Relaxed structures from a DFT study of interstitial H in amorphous In-Ga-Zn oxide (In:Ga:Zn = 3:2:1)

They can include metastable forms and reference structures, such as a clean host or a free molecule. Learned potentials proposed many of the starting structures, and made any amorphous part.

A periodic cell (Ga24HIn36O102Zn12, charge -1), relaxed in r2SCAN:
175
Lattice="13.0773 0 0 0 13.0773 0 0 0 13.0773" pbc="T T T"
In 1.634 0.586 0.004
O 7.217 1.064 0.176
In 1.07 3.896 0.27
O 5.273 6.743 0.525
In 10.577 9.405 0.563
O 0.846 10.447 0.551
Ga 11.814 1.281 0.701
O 12.561 8.175 0.929
In 8.739 12.76 0.9
O 2.917 4.822 1.032
In 8.921 5.219 0.959
O 3.178 8.935 1.082
O 2.841 12.322 1.134
O 1.91 2.192 1.308
O 4.835 1.443 1.424
O 7.651 11.083 1.361
O 0.033 0.168 1.465
Zn 7.695 8.563 1.547
Ga 1.236 8.777 1.563
In 6.768 2.4 1.759
O 5.383 4.034 1.826
O 0.215 4.603 2.039
O 10.929 10.931 2.045
O 11.328 2.439 2.061
O 10.438 5.857 2.184
In 12.379 6.47 2.244
O 7.828 6.673 2.186
In 3.597 2.934 2.322
O 8.458 3.621 2.281
In 12.935 11.346 2.3
Zn 4.266 12.865 2.317
O 1.381 7.069 2.409
O 9.55 8.701 2.443
In 5.938 5.937 2.49
O 6.065 9.255 2.458
O 8.861 0.754 2.607
Ga 2.657 5.773 2.62
Ga 4.307 8.657 2.63
Zn 1.324 0.823 2.937
Ga 9.673 2.369 2.853
Ga 12.607 3.33 3.114
O 4.148 6.854 3.137
O 0.785 9.658 3.145
Ga 6.828 10.874 3.246
O 5.872 12.486 3.281
Ga 10.016 10.153 3.512
O 3.187 0.958 3.573
O 2.912 4.319 3.837
In 9.453 6.92 3.755
O 6.564 2.296 3.867
O 0.629 2.216 4.002
O 8.58 11.161 3.969
O 3.685 9.587 4.087
O 0.764 12.229 4.084
O 11.804 7.081 4.217
O 6.316 5.211 4.431
Zn 9.271 13.007 4.378
Ga 6.276 0.662 4.606
O 9.413 2.396 4.648
O 11.782 3.959 4.574
Zn 12.826 8.7 4.603
Zn 2.024 10.575 4.586
O 11.117 0.217 4.777
In 7.833 3.817 4.79
O 11.201 9.808 4.859
Zn 1.766 3.338 5.104
O 6.27 10.508 5.118
O 9.316 5.39 5.199
Ga 3.283 0.446 5.323
O 8.719 8.251 5.365
Ga 4.877 9.41 5.526
Ga 12.724 12.767 5.454
O 7.737 0.113 5.629
In 4.766 5.783 5.625
O 5.678 7.728 5.685
In 11.148 2.276 5.788
In 11.729 5.578 5.804
O 4.967 0.879 5.866
O 1.069 9.401 5.886
O 2.915 11.845 5.893
O 2.93 6.441 6.104
O 2.489 1.801 6.37
Zn 7.545 11.238 6.354
Ga 7.3 7.971 6.512
O 12.804 1.196 6.581
In 10.297 8.964 6.579
O 0.934 3.774 6.825
O 0.192 6.566 6.781
Zn 2.393 8.121 6.779
O 7.978 3.397 6.885
O 12.568 11.626 6.928
O 3.864 9.499 7.089
O 9.391 10.823 7.122
O 10.948 3.855 7.205
O 4.931 4.34 7.228
Zn 1.705 5.441 7.257
O 10.729 6.928 7.282
O 10.128 1.087 7.406
In 9.299 5.203 7.398
In 7.972 1.161 7.452
In 4.213 2.19 7.522
Ga 0.471 10.112 7.513
Ga 0.976 2.092 7.563
O 7.683 6.507 7.627
Ga 3.437 11.339 7.609
O 7.048 9.348 7.739
In 10.821 12.28 7.803
O 11.903 9.232 8.025
Zn 6.625 3.581 8.202
Ga 12.487 7.394 8.22
O 6.051 1.634 8.271
O 7.308 12.281 8.268
O 1.248 8.475 8.399
O 3.67 0.212 8.481
O 1.799 11.072 8.56
O 4.788 11.186 8.895
In 10.417 2.607 8.983
O 2.393 5.917 8.961
Ga 5.605 12.906 9.006
O 5.303 7.199 9.094
In 8.354 10.55 9.084
In 4.337 5.236 9.18
In 5.392 9.267 9.231
O 0.951 1.373 9.278
O 8.458 1.995 9.347
O 3.608 3.194 9.258
Ga 6.991 6.557 9.321
O 9.633 4.655 9.494
O 6.508 4.749 9.707
O 9.53 8.896 9.724
O 10.36 11.469 9.653
O 12.469 6.644 9.916
Zn 11.26 9.696 9.946
In 2.115 12.766 9.911
O 12.14 3.293 9.979
In 2.03 9.205 10.161
O 11.113 0.837 10.301
O 6.97 9.866 10.528
O 6.065 0.261 10.737
Ga 12.738 1.662 10.711
In 11.386 5.031 10.816
In 1.655 5.562 10.796
O 13.003 9.51 10.815
O 7.927 6.727 10.863
Ga 3.361 2.647 10.957
O 4.021 9.112 11.026
In 8.207 4.499 11.099
In 7.894 1.153 11.153
O 3.903 5.625 11.306
Ga 8.977 8.143 11.295
O 2.114 11.032 11.289
Ga 10.503 12.446 11.343
O 1.862 3.567 11.441
O 3.084 0.832 11.501
O 0.397 12.872 11.47
H 8.663 2.708 11.723
O 1.794 7.589 11.677
O 8.607 12.239 11.719
In 12.72 7.622 11.916
O 4.863 2.81 11.988
Ga 0.164 11.013 11.965
O 10.658 7.929 12.118
O 13.073 5.467 12.202
O 11.342 10.992 12.236
O 9.955 4.918 12.273
In 3.865 7.495 12.332
In 7.05 10.771 12.369
In 5.107 0.689 12.547
O 12.904 2.159 12.567
O 8.428 9.093 12.837
O 7.208 4.559 12.931
In 5.08 4.701 12.853
In 3.344 10.729 12.935
O 5.201 11.609 12.856
O 10.428 0.457 13.013

A periodic cell (Ga24HIn36O102Zn12, charge -1), relaxed in HSE06:
175
Lattice="13.0773 0 0 0 13.0773 0 0 0 13.0773" pbc="T T T"
In 1.631 0.586 0.004
O 7.199 1.092 0.179
In 1.054 3.889 0.269
O 5.246 6.747 0.529
In 10.576 9.405 0.562
O 0.843 10.446 0.55
Ga 11.816 1.273 0.708
O 12.577 8.155 0.916
In 8.71 12.8 0.887
O 2.895 4.811 1.039
In 8.928 5.213 0.953
O 3.18 8.953 1.071
O 2.841 12.335 1.13
O 1.899 2.191 1.293
O 7.64 11.123 1.337
O 4.823 1.454 1.429
O 0.035 0.158 1.464
Zn 7.69 8.536 1.544
Ga 1.237 8.768 1.559
In 6.746 2.402 1.772
O 5.382 4.039 1.81
O 0.154 4.597 2.001
O 11.322 2.42 2.073
O 10.966 10.878 2.05
O 8.46 3.592 2.216
O 10.426 5.875 2.179
In 12.371 6.472 2.24
O 7.811 6.65 2.199
In 3.574 2.956 2.284
In 12.951 11.339 2.297
Zn 4.257 12.889 2.337
O 1.376 7.059 2.405
O 9.539 8.688 2.437
O 6.069 9.27 2.442
In 5.927 5.923 2.506
O 8.871 0.74 2.612
Ga 2.662 5.779 2.617
Ga 4.315 8.662 2.614
Ga 9.657 2.361 2.844
Zn 1.315 0.822 2.942
Ga 12.587 3.338 3.113
O 4.152 6.863 3.114
O 0.798 9.657 3.137
Ga 6.831 10.88 3.24
O 5.87 12.487 3.297
Ga 10.016 10.131 3.502
O 3.172 0.956 3.583
O 2.891 4.309 3.807
In 9.442 6.91 3.751
O 6.602 2.291 3.868
O 8.587 11.149 3.94
O 0.626 2.231 3.978
O 3.701 9.586 4.075
O 0.741 12.223 4.087
O 11.815 7.071 4.209
O 6.286 5.181 4.441
Zn 9.268 12.986 4.371
Ga 6.283 0.667 4.612
O 9.427 2.437 4.634
O 11.816 3.964 4.603
Zn 12.828 8.707 4.587
Zn 2.033 10.568 4.597
O 11.097 0.217 4.816
In 7.828 3.817 4.814
O 11.191 9.788 4.855
Zn 1.761 3.326 5.1
O 6.284 10.494 5.116
O 9.299 5.39 5.191
Ga 3.292 0.453 5.33
O 8.729 8.239 5.367
Ga 4.886 9.403 5.515
Ga 12.713 12.768 5.46
O 7.741 0.115 5.636
In 4.793 5.788 5.677
O 5.693 7.724 5.691
In 11.137 2.278 5.793
In 11.734 5.592 5.801
O 4.97 0.904 5.858
O 1.062 9.402 5.892
O 2.93 11.852 5.893
O 2.954 6.433 6.133
O 2.503 1.788 6.393
Zn 7.528 11.241 6.374
Ga 7.313 7.972 6.515
O 12.81 1.21 6.56
In 10.299 8.962 6.569
O 0.972 3.761 6.839
O 0.185 6.551 6.806
Zn 2.391 8.121 6.785
O 7.98 3.393 6.891
O 12.559 11.633 6.938
O 3.858 9.498 7.061
O 9.39 10.806 7.122
O 10.937 3.847 7.207
O 4.937 4.339 7.253
Zn 1.708 5.44 7.279
O 10.728 6.928 7.259
O 10.133 1.079 7.419
In 9.306 5.197 7.39
In 7.979 1.154 7.458
In 4.212 2.176 7.548
Ga 0.469 10.115 7.517
Ga 0.977 2.08 7.561
O 7.701 6.503 7.618
Ga 3.434 11.324 7.604
O 7.06 9.334 7.755
In 10.801 12.266 7.786
O 11.9 9.231 8.02
Zn 6.626 3.565 8.214
Ga 12.471 7.398 8.224
O 6.056 1.618 8.259
O 7.317 12.277 8.272
O 1.246 8.485 8.41
O 3.679 0.203 8.509
O 1.799 11.082 8.556
O 4.811 11.173 8.851
In 10.41 2.603 8.985
O 2.4 5.891 8.99
Ga 5.609 12.896 9.011
O 5.32 7.199 9.082
In 8.357 10.547 9.085
In 4.349 5.238 9.19
In 5.407 9.265 9.245
O 0.948 1.364 9.28
O 8.465 1.98 9.343
O 3.651 3.19 9.284
Ga 7.003 6.555 9.305
O 9.635 4.648 9.488
O 10.349 11.487 9.643
O 6.522 4.756 9.706
O 9.531 8.921 9.75
O 12.406 6.672 9.92
Zn 11.263 9.72 9.948
In 2.119 12.764 9.918
O 12.121 3.281 9.981
In 2.022 9.196 10.171
O 11.111 0.839 10.325
O 6.966 9.904 10.53
O 6.051 0.289 10.736
Ga 12.732 1.657 10.711
In 11.39 5.024 10.803
In 1.696 5.558 10.829
O 7.944 6.746 10.836
O 13.006 9.507 10.827
Ga 3.37 2.648 10.975
O 4.016 9.077 10.98
In 7.874 1.171 11.146
In 8.222 4.53 11.092
O 3.923 5.633 11.311
Ga 8.986 8.15 11.306
O 2.129 11.018 11.288
Ga 10.491 12.453 11.347
O 3.081 0.835 11.51
O 1.877 3.572 11.459
O 0.418 12.858 11.476
H 8.628 2.726 11.717
O 1.798 7.583 11.681
O 8.594 12.276 11.718
In 12.715 7.613 11.906
O 4.856 2.817 12.02
Ga 0.162 11.01 11.969
O 10.66 7.945 12.136
O 0.007 5.463 12.167
O 11.336 10.991 12.22
O 9.963 4.936 12.263
In 3.873 7.505 12.319
In 7.053 10.787 12.373
In 5.103 0.693 12.554
O 12.9 2.146 12.566
In 5.108 4.716 12.843
O 8.419 9.098 12.84
O 5.189 11.611 12.824
O 7.217 4.633 12.902
In 3.332 10.752 12.949
O 10.43 0.439 13.035

A periodic cell (Ga24HIn36O102Zn12, charge -1), relaxed in r2SCAN:
175
Lattice="13.0773 0 0 0 13.0773 0 0 0 13.0773" pbc="T T T"
In 1.593 0.632 0.005
In 3.244 10.782 0.014
In 1.111 3.902 0.24
O 5.333 6.711 0.417
In 10.581 9.35 0.616
O 0.896 10.438 0.628
Ga 11.806 1.291 0.705
In 8.707 12.821 0.82
In 8.944 5.149 0.934
O 2.92 4.853 0.994
O 12.573 8.172 0.984
O 3.181 8.926 1.116
O 2.755 12.405 1.237
O 1.919 2.224 1.312
O 4.856 1.435 1.371
O 7.667 11.113 1.381
O 0.015 0.18 1.497
In 6.793 2.474 1.522
Zn 7.717 8.48 1.553
Ga 1.251 8.771 1.639
O 5.356 4.034 1.738
O 0.243 4.597 2.034
O 11.33 2.442 2.074
O 7.846 6.593 2.125
O 10.948 10.862 2.11
O 10.443 5.834 2.189
In 3.627 2.916 2.321
O 8.472 3.583 2.272
In 12.385 6.444 2.283
Zn 4.278 12.892 2.325
In 5.92 5.94 2.379
O 6.074 9.215 2.408
In 12.924 11.36 2.363
O 1.378 7.069 2.471
O 9.544 8.628 2.5
O 9.017 0.677 2.586
Ga 2.658 5.773 2.586
Ga 4.306 8.686 2.654
Ga 9.677 2.347 2.897
Zn 1.324 0.804 2.99
Ga 12.619 3.331 3.114
O 4.159 6.867 3.101
O 0.796 9.669 3.208
Ga 6.826 10.85 3.17
O 5.848 12.432 3.287
Ga 10.035 10.083 3.544
O 3.204 1.003 3.617
O 6.559 2.173 3.636
O 2.983 4.348 3.823
In 9.462 6.813 3.814
O 0.681 2.269 4.005
O 8.597 11.101 4.012
O 3.672 9.609 4.111
O 0.663 12.26 4.175
O 6.21 5.173 4.302
O 11.849 7.018 4.275
Zn 9.295 12.992 4.384
O 11.7 3.982 4.523
Ga 6.304 0.634 4.569
Zn 12.835 8.677 4.642
Zn 1.994 10.626 4.629
O 9.347 2.394 4.691
In 7.67 3.725 4.684
O 11.075 0.294 4.925
O 11.233 9.812 4.892
O 6.306 10.43 5.046
Zn 1.861 3.344 5.09
O 9.029 5.342 5.242
Ga 3.297 0.524 5.391
In 4.685 5.894 5.424
O 8.779 8.245 5.435
Ga 4.877 9.432 5.544
Ga 12.655 12.78 5.614
O 7.724 13.05 5.635
O 5.692 7.754 5.699
In 11.122 2.329 5.83
O 5.025 0.807 5.887
In 12.043 5.49 5.864
O 2.836 11.926 5.917
O 2.881 6.551 5.963
O 0.995 9.509 5.951
Zn 7.846 11.003 6.013
O 6.873 2.794 6.447
O 2.685 1.957 6.453
Ga 7.311 7.977 6.532
O 12.865 1.3 6.601
In 10.362 9.024 6.631
O 0.946 3.852 6.761
O 0.352 6.637 6.807
Zn 2.323 8.175 6.77
O 3.821 9.517 7.085
O 11.063 3.994 7.18
O 4.961 4.614 7.156
Zn 1.867 5.453 7.208
O 10.899 6.988 7.209
O 9.423 10.865 7.185
O 12.407 11.75 7.154
In 4.686 2.421 7.329
In 7.817 1.124 7.39
In 9.488 5.474 7.4
O 9.966 1.372 7.507
Ga 1.094 2.164 7.565
Ga 0.388 10.217 7.573
Ga 3.406 11.368 7.596
H 8.517 3.86 7.749
Zn 6.892 4.292 7.707
O 7.662 6.522 7.677
O 7.122 9.37 7.746
O 11.929 9.215 8.091
In 10.653 12.547 8.182
Ga 12.641 7.423 8.265
O 1.258 8.484 8.436
O 5.117 11.263 8.438
O 6.059 1.345 8.525
O 3.45 0.065 8.587
O 1.781 11.034 8.609
O 2.465 5.918 8.931
O 8.287 12.711 8.909
In 10.302 2.882 8.987
O 3.71 3.156 9.109
O 5.343 7.263 9.149
In 8.424 10.533 9.129
In 4.404 5.244 9.182
In 5.415 9.335 9.164
Ga 5.213 12.941 9.161
O 0.928 1.454 9.302
Ga 7.019 6.631 9.425
O 9.765 4.96 9.543
O 6.54 4.79 9.593
O 9.504 8.77 9.746
O 10.48 11.275 9.818
O 12.6 6.626 9.951
Zn 11.276 9.526 9.98
In 1.919 12.74 9.964
O 12.026 3.304 10.062
O 11.119 0.674 10.151
O 8.572 2.483 10.164
In 2.039 9.216 10.179
O 6.951 9.917 10.524
Ga 12.644 1.665 10.665
In 1.654 5.601 10.748
In 7.842 0.699 10.767
Ga 3.327 2.62 10.806
O 5.936 12.937 10.831
In 11.392 5.096 10.926
O 4.051 9.147 10.904
O 13.01 9.466 10.889
In 8.191 4.384 11.023
O 7.886 6.68 11.014
O 3.929 5.634 11.266
O 1.883 3.606 11.369
Ga 8.997 8.075 11.358
O 2.102 11.009 11.365
Ga 10.568 12.339 11.41
O 3.023 0.83 11.476
O 0.322 12.816 11.496
O 1.857 7.586 11.69
O 8.652 12.078 11.806
O 4.82 2.768 11.877
In 12.785 7.619 11.992
Ga 0.168 10.961 12.044
In 3.954 7.53 12.232
O 10.679 7.813 12.169
O 9.92 4.634 12.293
O 0.015 5.478 12.251
In 6.981 10.726 12.423
O 11.386 10.945 12.414
In 5.084 0.689 12.526
O 12.922 2.126 12.538
In 5.068 4.652 12.764
O 10.453 0.479 12.94
O 7.213 4.306 12.89
O 8.445 9.068 12.869
O 7.271 1.108 13.028
O 5.146 11.572 13.05

A periodic cell (Ga24HIn36O102Zn12, charge -1), relaxed in HSE06:
175
Lattice="13.0773 0 0 0 13.0773 0 0 0 13.0773" pbc="T T T"
In 1.597 0.62 0.003
In 1.097 3.897 0.232
O 5.311 6.705 0.423
In 10.589 9.347 0.617
O 0.886 10.434 0.638
Ga 11.813 1.28 0.708
In 8.685 12.862 0.813
In 8.95 5.147 0.933
O 2.894 4.836 1.014
O 12.587 8.15 0.975
O 3.18 8.942 1.111
O 2.777 12.399 1.199
O 1.9 2.22 1.286
O 4.838 1.451 1.382
O 7.668 11.151 1.371
O 0.021 0.169 1.5
In 6.776 2.475 1.544
Zn 7.71 8.458 1.552
Ga 1.252 8.768 1.639
O 5.356 4.037 1.715
O 0.182 4.595 1.988
O 11.327 2.426 2.077
O 7.826 6.573 2.128
O 10.979 10.813 2.12
O 8.478 3.565 2.225
O 10.429 5.86 2.188
In 3.592 2.948 2.268
In 12.377 6.447 2.285
Zn 4.257 12.918 2.342
In 5.908 5.924 2.387
O 6.075 9.234 2.387
In 12.934 11.352 2.363
O 1.375 7.063 2.469
O 9.531 8.619 2.504
O 9.032 0.672 2.586
Ga 2.663 5.782 2.592
Ga 4.312 8.692 2.639
Ga 9.668 2.346 2.889
Zn 1.298 0.804 3.005
Ga 12.601 3.343 3.103
O 4.165 6.876 3.085
O 0.804 9.669 3.206
Ga 6.828 10.861 3.157
O 5.841 12.434 3.288
Ga 10.034 10.064 3.543
O 3.173 0.991 3.62
O 6.605 2.172 3.64
O 2.962 4.335 3.796
In 9.449 6.815 3.81
O 0.671 2.289 3.983
O 8.604 11.095 3.997
O 3.686 9.612 4.098
O 0.633 12.252 4.184
O 6.18 5.147 4.306
O 11.858 7.015 4.269
Zn 9.301 12.982 4.37
O 11.727 3.994 4.537
Ga 6.309 0.637 4.559
Zn 12.834 8.687 4.634
Zn 2 10.618 4.645
O 9.364 2.438 4.68
In 7.668 3.729 4.705
O 11.06 0.312 4.944
O 11.219 9.794 4.897
O 6.318 10.422 5.034
Zn 1.856 3.33 5.086
O 9.003 5.361 5.232
Ga 3.298 0.525 5.391
In 4.714 5.905 5.468
O 8.78 8.247 5.454
Ga 4.882 9.437 5.532
Ga 12.634 12.783 5.622
O 7.726 13.05 5.622
O 5.704 7.761 5.706
In 11.122 2.342 5.828
O 5.023 0.846 5.854
In 12.04 5.509 5.86
O 2.847 11.93 5.921
O 2.907 6.543 5.99
O 0.985 9.509 5.963
Zn 7.861 11.001 5.992
O 2.692 1.944 6.467
O 6.902 2.794 6.461
Ga 7.314 7.99 6.55
O 12.866 1.308 6.585
In 10.365 9.025 6.637
O 0.972 3.837 6.772
O 0.349 6.621 6.822
Zn 2.328 8.178 6.777
O 3.813 9.529 7.053
O 11.053 4.009 7.163
O 4.971 4.6 7.172
Zn 1.868 5.448 7.222
O 10.9 6.994 7.194
O 9.418 10.851 7.191
O 12.384 11.759 7.165
In 4.684 2.417 7.331
In 7.822 1.107 7.372
In 9.487 5.493 7.383
O 9.967 1.373 7.52
Ga 1.094 2.15 7.563
Ga 0.378 10.227 7.575
Ga 3.387 11.354 7.605
H 8.547 3.868 7.733
Zn 6.902 4.274 7.736
O 7.672 6.531 7.683
O 7.112 9.369 7.772
O 11.934 9.212 8.094
In 10.643 12.55 8.208
Ga 12.651 7.427 8.269
O 1.266 8.479 8.45
O 6.053 1.302 8.471
O 5.071 11.236 8.493
O 3.436 0.049 8.599
O 1.761 11.036 8.611
O 8.292 12.712 8.898
In 10.277 2.911 8.959
O 2.475 5.882 8.951
O 3.758 3.146 9.134
In 8.426 10.527 9.127
In 4.417 5.237 9.192
O 5.355 7.263 9.154
In 5.432 9.33 9.207
Ga 5.196 12.933 9.165
O 0.915 1.439 9.3
Ga 7.028 6.63 9.423
O 9.77 4.967 9.531
O 6.552 4.795 9.605
O 9.499 8.777 9.756
O 10.454 11.269 9.824
O 12.575 6.637 9.95
Zn 11.276 9.531 9.986
In 1.919 12.736 9.977
O 11.988 3.281 10.051
O 11.133 0.633 10.17
O 8.586 2.492 10.179
In 2.031 9.203 10.192
O 6.96 9.953 10.535
In 7.843 0.706 10.738
Ga 12.63 1.656 10.658
Ga 3.336 2.622 10.824
In 1.677 5.594 10.763
O 5.931 13.014 10.821
In 11.402 5.084 10.902
O 4.042 9.113 10.903
O 13.014 9.454 10.905
In 8.218 4.402 11.019
O 7.896 6.695 11.005
O 3.949 5.627 11.27
O 1.89 3.609 11.375
Ga 9.004 8.083 11.365
O 2.115 10.986 11.366
Ga 10.561 12.329 11.424
O 3.023 0.834 11.48
O 0.349 12.791 11.513
O 1.859 7.567 11.689
O 8.639 12.117 11.807
O 4.81 2.773 11.911
In 12.783 7.604 11.987
Ga 0.172 10.949 12.056
O 0.022 5.467 12.214
In 3.95 7.515 12.229
O 10.687 7.847 12.173
O 9.931 4.693 12.281
In 7.006 10.736 12.434
O 11.384 10.934 12.409
In 5.09 0.698 12.541
O 12.911 2.109 12.524
In 5.117 4.661 12.743
O 7.234 4.346 12.864
O 8.445 9.071 12.878
O 10.459 0.457 12.962
O 5.158 11.573 12.994
O 7.254 1.135 13.053
In 3.267 10.782 13.075

A periodic cell (Ga24HIn36O102Zn12, charge -1), relaxed in r2SCAN:
175
Lattice="13.0773 0 0 0 13.0773 0 0 0 13.0773" pbc="T T T"
In 1.159 4.004 0.223
O 5.408 6.69 0.462
In 10.593 9.371 0.566
O 0.785 10.49 0.597
Ga 11.873 1.34 0.655
O 2.789 5.411 0.785
In 8.784 12.842 0.806
In 8.991 5.194 0.878
O 12.575 8.195 0.941
O 2.965 12.307 0.98
O 3.123 8.922 1.107
O 2.074 2.322 1.199
O 4.981 1.366 1.441
O 7.732 11.158 1.389
O 0.097 0.239 1.484
In 6.824 2.53 1.507
Zn 7.679 8.412 1.532
Ga 1.216 8.851 1.629
O 5.282 4.03 1.71
O 11.434 2.49 2.044
O 10.923 10.909 2.035
O 0.332 4.656 2.063
O 10.475 5.906 2.107
O 7.852 6.563 2.141
O 8.536 3.626 2.229
In 12.413 6.491 2.258
O 6.047 9.276 2.26
In 12.902 11.4 2.302
Zn 4.295 12.785 2.277
In 3.707 2.79 2.408
In 5.904 5.907 2.423
O 9.158 0.707 2.545
O 9.501 8.706 2.486
Ga 2.614 5.848 2.592
O 1.341 7.186 2.603
Ga 4.305 8.688 2.603
Ga 9.762 2.404 2.804
Zn 1.3 0.827 2.989
Ga 12.686 3.389 3.133
O 4.162 6.889 3.103
Ga 6.858 10.851 3.124
O 0.786 9.763 3.196
O 5.854 12.422 3.314
O 3.185 0.909 3.535
Ga 10.024 10.168 3.516
O 6.703 2.259 3.675
O 2.954 4.331 3.71
In 9.491 6.928 3.744
O 0.743 2.3 3.999
O 3.71 9.655 4.036
O 8.615 11.233 3.974
O 0.609 12.328 4.114
O 11.79 7.088 4.23
O 6.268 5.146 4.344
Zn 9.265 0.072 4.386
Ga 6.315 0.689 4.516
O 9.453 2.341 4.603
O 11.747 3.948 4.558
Zn 12.84 8.709 4.613
Zn 2.029 10.616 4.622
In 7.864 3.829 4.692
O 11.205 9.827 4.866
O 6.409 10.288 4.934
Zn 1.898 3.387 5.114
O 9.296 5.405 5.131
Ga 3.306 0.515 5.344
O 10.916 0.055 5.373
O 8.72 8.297 5.442
Ga 4.899 9.41 5.46
In 4.776 5.85 5.556
Ga 12.726 12.79 5.597
O 7.704 0.128 5.663
O 4.994 1.112 5.714
O 5.709 7.737 5.704
In 11.834 5.56 5.816
In 11.068 2.329 5.903
O 1.04 9.459 5.905
Zn 7.814 11.154 5.893
O 2.847 11.932 5.871
O 2.917 6.515 5.957
O 2.614 1.873 6.459
O 12.802 1.305 6.606
Ga 7.28 8.076 6.595
In 10.344 8.96 6.59
O 0.259 6.631 6.747
Zn 2.387 8.166 6.744
O 8.056 3.556 6.817
O 0.956 3.831 6.765
O 3.853 9.524 6.976
O 9.31 10.823 7.112
O 12.553 11.691 7.074
O 10.989 3.929 7.223
O 4.914 4.502 7.194
Zn 1.787 5.484 7.153
O 5.531 11.764 7.244
O 10.799 6.932 7.25
In 9.335 5.298 7.35
H 5.982 10.9 7.379
In 7.633 1.252 7.5
O 9.8 1.246 7.612
In 4.492 2.024 7.632
Ga 1.055 2.159 7.556
Ga 0.49 10.174 7.551
Ga 3.565 11.322 7.554
In 10.669 12.411 7.649
O 7.749 6.625 7.691
O 6.929 9.439 7.848
Zn 6.561 3.741 7.943
O 11.929 9.231 8.031
Ga 12.562 7.419 8.214
O 1.292 8.502 8.418
O 3.772 0.14 8.479
O 1.846 11.107 8.507
O 2.415 5.91 8.883
O 7.508 12.571 8.959
In 10.369 2.674 9.081
O 5.343 7.187 9.144
In 8.378 10.552 9.098
Ga 5.493 12.459 9.111
O 3.722 3.146 9.217
In 4.343 5.243 9.179
O 1.024 1.41 9.268
Ga 7.032 6.532 9.368
O 4.398 10.954 9.416
O 9.671 4.765 9.453
O 6.532 4.719 9.625
In 5.364 9.172 9.569
O 10.383 11.529 9.567
O 9.568 8.917 9.774
O 12.538 6.606 9.885
Zn 11.293 9.784 9.917
In 2.126 12.722 9.884
O 12.159 3.331 9.969
O 8.476 2.406 10.069
In 2.08 9.198 10.194
O 11.147 0.881 10.27
O 5.724 0.494 10.572
O 7.032 9.854 10.608
Ga 12.786 1.696 10.675
In 1.535 5.57 10.655
In 11.364 5.054 10.825
O 13.01 9.497 10.816
In 7.748 0.706 10.867
Ga 3.331 2.649 10.912
O 7.946 6.66 10.936
In 8.2 4.314 10.995
O 1.84 3.618 11.345
O 3.917 5.595 11.254
Ga 9.005 8.094 11.303
O 2.096 11.003 11.305
Ga 10.586 12.455 11.289
O 3.994 8.973 11.356
O 3.032 0.844 11.455
O 0.383 12.858 11.467
O 1.732 7.529 11.603
O 8.676 12.108 11.757
In 12.714 7.631 11.918
O 4.758 2.801 12.046
Ga 0.182 11.005 11.975
O 9.927 4.585 12.228
O 13.012 5.468 12.203
O 10.643 7.781 12.174
O 11.332 10.946 12.189
In 5.055 0.696 12.53
O 13 2.179 12.542
In 7.121 10.659 12.492
In 3.616 7.245 12.609
In 5.177 4.708 12.709
In 3.49 10.64 12.813
O 5.31 11.625 12.767
O 7.264 4.267 12.894
O 8.478 9.021 12.888
O 10.525 0.462 12.953
O 7.311 1.114 13.033
In 1.663 0.612 13.069
